Relaxed structures from a DFT study of CH3CH2CH2 adsorbed on Ru/Si-terminated CsCl-type RuSi(110)

They can include metastable forms and reference structures, such as a clean host or a free molecule. Learned potentials proposed many of the starting structures, and made any amorphous part.

A slab (C3H7Ru32Si32), relaxed in rev-vdW-DF2 with the first 32 atoms held:
74
Lattice="10.1525 0 0 -3.3842 9.5719 0 0 0 25" pbc="T T F"
Ru 0.846 1.196 6
Si 3.384 1.196 6
Ru 5.922 1.196 6
Si 8.46 1.196 6
Si 0 3.59 6
Ru 2.538 3.59 6
Si 5.076 3.59 6
Ru 7.614 3.59 6
Ru -0.846 5.982 6
Si 1.692 5.982 6
Ru 4.23 5.982 6
Si 6.768 5.982 6
Si -1.692 8.375 6
Ru 0.846 8.375 6
Si 3.384 8.375 6
Ru 5.922 8.375 6
Si 0 0 8.072
Ru 2.538 0 8.072
Si 5.076 0 8.072
Ru 7.614 0 8.072
Ru -0.846 2.393 8.072
Si 1.692 2.393 8.072
Ru 4.23 2.393 8.072
Si 6.768 2.393 8.072
Si -1.692 4.786 8.072
Ru 0.846 4.786 8.072
Si 3.384 4.786 8.072
Ru 5.922 4.786 8.072
Ru -2.538 7.179 8.072
Si 0 7.179 8.072
Ru 2.538 7.179 8.072
Si 5.076 7.179 8.072
Ru 0.82 1.215 10.11
Ru 5.933 1.192 10.102
Ru 2.538 3.586 10.092
Ru 7.639 3.571 10.108
Ru -0.849 5.981 10.091
Ru 4.231 5.984 10.085
Ru 0.847 8.376 10.086
Ru 5.914 8.384 10.101
Si 3.386 1.199 10.181
Si 8.451 1.186 10.207
Si 0.007 3.598 10.209
Si 5.073 3.588 10.184
Si 1.693 5.983 10.171
Si 6.769 5.985 10.18
Si -1.692 8.372 10.184
Si 3.381 8.371 10.184
Ru 2.548 0.001 12.118
Ru 4.229 2.388 12.134
Ru 0.86 4.808 12.123
Ru 5.925 4.791 12.117
Ru 2.533 7.169 12.119
Ru 7.607 7.178 12.132
Si 0.021 0.005 12.231
Si 6.763 2.412 12.243
Ru 9.303 2.388 12.243
Si 8.456 4.793 12.239
Ru 4.221 9.562 12.155
Si 1.696 2.388 12.252
Si 3.394 4.782 12.274
Si -0.006 7.186 12.276
Si 5.072 7.163 12.259
Si 1.681 9.561 12.26
H 4.439 9.559 14.267
C -0.893 2.549 14.466
H -0.005 3.154 14.699
H 8.382 3.159 14.737
H -0.017 0.639 15.043
C 7.993 0.454 15.277
C 9.269 1.274 15.301
H 7.103 1.064 15.494
H 4.642 9.178 15.977
H 9.433 1.583 16.354

A slab (C3H7Ru32Si32), relaxed in rev-vdW-DF2 with the first 32 atoms held:
74
Lattice="10.1525 0 0 -3.3842 9.5719 0 0 0 25" pbc="T T F"
Ru 0.846 1.196 6
Si 3.384 1.196 6
Ru 5.922 1.196 6
Si 8.46 1.196 6
Si 0 3.59 6
Ru 2.538 3.59 6
Si 5.076 3.59 6
Ru 7.614 3.59 6
Ru -0.846 5.982 6
Si 1.692 5.982 6
Ru 4.23 5.982 6
Si 6.768 5.982 6
Si -1.692 8.375 6
Ru 0.846 8.375 6
Si 3.384 8.375 6
Ru 5.922 8.375 6
Si 0 0 8.072
Ru 2.538 0 8.072
Si 5.076 0 8.072
Ru 7.614 0 8.072
Ru -0.846 2.393 8.072
Si 1.692 2.393 8.072
Ru 4.23 2.393 8.072
Si 6.768 2.393 8.072
Si -1.692 4.786 8.072
Ru 0.846 4.786 8.072
Si 3.384 4.786 8.072
Ru 5.922 4.786 8.072
Ru -2.538 7.179 8.072
Si 0 7.179 8.072
Ru 2.538 7.179 8.072
Si 5.076 7.179 8.072
Ru 0.864 8.401 10.047
Ru 0.838 1.2 10.086
Ru 5.93 1.207 10.091
Ru 2.543 3.591 10.084
Ru 7.613 3.584 10.098
Ru -0.87 5.964 10.055
Ru 4.233 5.983 10.086
Ru 5.937 8.37 10.1
Si 3.387 1.196 10.173
Si 8.453 1.202 10.188
Si -0.001 3.591 10.18
Si 5.082 3.586 10.182
Si 1.662 6.003 10.194
Si 6.774 5.981 10.188
Si -1.661 8.355 10.204
Si 3.38 8.377 10.176
Ru 2.549 0.003 12.122
Ru -0.844 2.401 12.134
Ru 4.228 2.385 12.125
Ru 0.837 4.797 12.122
Ru 5.92 4.788 12.127
Ru 2.517 7.185 12.12
Ru 4.223 9.558 12.125
Si 10.141 0.018 12.206
Si 3.392 4.778 12.229
Ru -2.507 7.172 12.158
Si 1.695 2.4 12.276
Si 6.767 2.385 12.261
Si -1.658 4.821 12.253
Si 5.059 7.169 12.255
Si 1.649 9.516 12.283
Si 0.019 7.201 12.899
H 7.423 7.325 14.331
C 0.054 7.199 14.839
H 1.058 7.58 15.097
H -1.041 9.048 15.119
H 0.025 6.144 15.166
C -2.422 7.411 15.407
C -1.036 8.02 15.529
H 7.69 6.388 15.814
H 6.955 8.023 15.889
H -0.787 8.12 16.601

A slab (C3H7Ru32Si32), relaxed in rev-vdW-DF2 with the first 32 atoms held:
74
Lattice="10.1525 0 0 -3.3842 9.5719 0 0 0 25" pbc="T T F"
Ru 0.846 1.196 6
Si 3.384 1.196 6
Ru 5.922 1.196 6
Si 8.46 1.196 6
Si 0 3.59 6
Ru 2.538 3.59 6
Si 5.076 3.59 6
Ru 7.614 3.59 6
Ru -0.846 5.982 6
Si 1.692 5.982 6
Ru 4.23 5.982 6
Si 6.768 5.982 6
Si -1.692 8.375 6
Ru 0.846 8.375 6
Si 3.384 8.375 6
Ru 5.922 8.375 6
Si 0 0 8.072
Ru 2.538 0 8.072
Si 5.076 0 8.072
Ru 7.614 0 8.072
Ru -0.846 2.393 8.072
Si 1.692 2.393 8.072
Ru 4.23 2.393 8.072
Si 6.768 2.393 8.072
Si -1.692 4.786 8.072
Ru 0.846 4.786 8.072
Si 3.384 4.786 8.072
Ru 5.922 4.786 8.072
Ru -2.538 7.179 8.072
Si 0 7.179 8.072
Ru 2.538 7.179 8.072
Si 5.076 7.179 8.072
Ru 5.904 1.171 10.046
Ru 0.846 1.191 10.084
Ru 2.532 3.596 10.086
Ru 7.624 3.619 10.056
Ru -0.841 5.986 10.098
Ru 4.24 5.971 10.1
Ru 0.839 8.365 10.091
Ru 5.923 8.373 10.086
Si 3.386 1.194 10.174
Si 8.431 1.218 10.194
Si -0.001 3.59 10.18
Si 5.106 3.567 10.204
Si 1.685 5.988 10.188
Si 6.771 5.978 10.188
Si -1.686 8.372 10.182
Si 3.381 8.379 10.176
Ru 2.546 0.006 12.125
Ru 7.602 0.019 12.12
Ru 4.232 2.382 12.122
Ru 9.294 2.398 12.121
Ru 0.84 4.782 12.134
Ru 2.549 7.191 12.125
Ru 7.612 7.181 12.127
Si 3.363 4.791 12.206
Ru 5.939 4.76 12.158
Si -3.373 9.568 12.229
Si 5.116 0.059 12.284
Si 1.687 2.389 12.276
Si 8.439 4.742 12.253
Si 0.007 7.183 12.261
Si 5.08 7.2 12.255
Si 6.757 2.371 12.899
H 5.72 4.919 14.334
C 6.777 2.341 14.838
H 6.76 1.268 15.097
H 4.668 2.748 15.122
H 7.761 2.726 15.161
C 5.745 4.6 15.41
C 5.638 3.09 15.531
H 6.694 4.983 15.817
H 4.907 5.124 15.893
H 5.629 2.82 16.603

A slab (C3H7Ru32Si32), relaxed in rev-vdW-DF2 with the first 32 atoms held:
74
Lattice="10.1525 0 0 -3.3842 9.5719 0 0 0 25" pbc="T T F"
Ru 0.846 1.196 6
Si 3.384 1.196 6
Ru 5.922 1.196 6
Si 8.46 1.196 6
Si 0 3.59 6
Ru 2.538 3.59 6
Si 5.076 3.59 6
Ru 7.614 3.59 6
Ru -0.846 5.982 6
Si 1.692 5.982 6
Ru 4.23 5.982 6
Si 6.768 5.982 6
Si -1.692 8.375 6
Ru 0.846 8.375 6
Si 3.384 8.375 6
Ru 5.922 8.375 6
Si 0 0 8.072
Ru 2.538 0 8.072
Si 5.076 0 8.072
Ru 7.614 0 8.072
Ru -0.846 2.393 8.072
Si 1.692 2.393 8.072
Ru 4.23 2.393 8.072
Si 6.768 2.393 8.072
Si -1.692 4.786 8.072
Ru 0.846 4.786 8.072
Si 3.384 4.786 8.072
Ru 5.922 4.786 8.072
Ru -2.538 7.179 8.072
Si 0 7.179 8.072
Ru 2.538 7.179 8.072
Si 5.076 7.179 8.072
Ru 0.817 1.212 10.107
Ru 5.92 1.199 10.094
Ru 2.534 3.587 10.095
Ru 7.641 3.568 10.107
Ru -0.848 5.978 10.096
Ru 4.228 5.98 10.086
Ru 0.844 8.373 10.086
Ru 5.924 8.375 10.094
Si 3.386 1.198 10.182
Si 8.453 1.183 10.203
Si 0.01 3.603 10.206
Si 5.075 3.588 10.181
Si 1.696 5.987 10.181
Si 6.769 5.985 10.183
Si -1.694 8.374 10.182
Si 3.383 8.374 10.177
Ru 4.228 2.399 12.134
Ru 0.861 4.812 12.134
Ru 5.925 4.784 12.115
Ru -2.538 7.183 12.136
Ru 2.544 7.186 12.122
Ru -0.843 9.568 12.117
Ru 4.217 9.558 12.126
Ru -0.838 2.401 12.237
Si 1.696 2.38 12.228
Si 6.764 2.395 12.241
Si 8.451 4.792 12.24
Si 0.004 0.003 12.254
Si 5.067 -0.001 12.279
Si 3.397 4.799 12.277
Si 0.007 7.192 12.275
Si 5.078 7.169 12.278
C 9.22 2.502 14.442
H 8.29 3.029 14.708
H 0.433 4.178 14.714
H 9.104 1.466 14.797
H 1.176 2.597 14.957
C 0.249 3.17 15.141
C 0.017 3.296 16.649
H -0.871 3.911 16.86
H -0.143 2.307 17.104
H 0.881 3.763 17.146

A slab (C3H7Ru32Si32), relaxed in rev-vdW-DF2 with the first 32 atoms held:
74
Lattice="10.1525 0 0 -3.3842 9.5719 0 0 0 25" pbc="T T F"
Ru 0.846 1.196 6
Si 3.384 1.196 6
Ru 5.922 1.196 6
Si 8.46 1.196 6
Si 0 3.59 6
Ru 2.538 3.59 6
Si 5.076 3.59 6
Ru 7.614 3.59 6
Ru -0.846 5.982 6
Si 1.692 5.982 6
Ru 4.23 5.982 6
Si 6.768 5.982 6
Si -1.692 8.375 6
Ru 0.846 8.375 6
Si 3.384 8.375 6
Ru 5.922 8.375 6
Si 0 0 8.072
Ru 2.538 0 8.072
Si 5.076 0 8.072
Ru 7.614 0 8.072
Ru -0.846 2.393 8.072
Si 1.692 2.393 8.072
Ru 4.23 2.393 8.072
Si 6.768 2.393 8.072
Si -1.692 4.786 8.072
Ru 0.846 4.786 8.072
Si 3.384 4.786 8.072
Ru 5.922 4.786 8.072
Ru -2.538 7.179 8.072
Si 0 7.179 8.072
Ru 2.538 7.179 8.072
Si 5.076 7.179 8.072
Ru 0.828 8.35 10.046
Ru 0.843 1.196 10.086
Ru 5.947 1.216 10.055
Ru 2.533 3.588 10.084
Ru 7.616 3.595 10.098
Ru -0.853 5.972 10.091
Ru 4.238 5.979 10.086
Ru 5.908 8.381 10.1
Si 3.415 1.176 10.195
Si 8.456 1.198 10.188
Si -0.006 3.594 10.182
Si 5.077 3.588 10.18
Si 1.689 5.983 10.174
Si 6.776 5.977 10.188
Si -1.687 8.374 10.176
Si 3.353 8.396 10.204
Ru -0.843 2.392 12.127
Ru 4.239 2.383 12.122
Ru 0.849 4.795 12.125
Ru 5.921 4.779 12.134
Ru -2.53 7.194 12.125
Ru 2.527 7.177 12.122
Ru -0.824 9.567 12.12
Ru 7.584 0.007 12.158
Si 1.685 2.402 12.229
Si 5.088 7.161 12.205
Si 0.018 0.01 12.255
Si 6.734 2.358 12.254
Si -1.69 4.794 12.261
Si 3.382 4.78 12.276
Si 0.043 7.236 12.283
Si 1.674 9.554 12.9
H 4.422 9.422 14.333
C 1.64 9.558 14.84
H 2.726 7.705 15.121
H 0.634 9.183 15.098
H 5.059 1.042 15.165
C 4.114 9.336 15.41
C 2.726 8.733 15.531
H 7.545 0.785 15.818
H 4.888 8.719 15.89
H 2.476 8.634 16.603
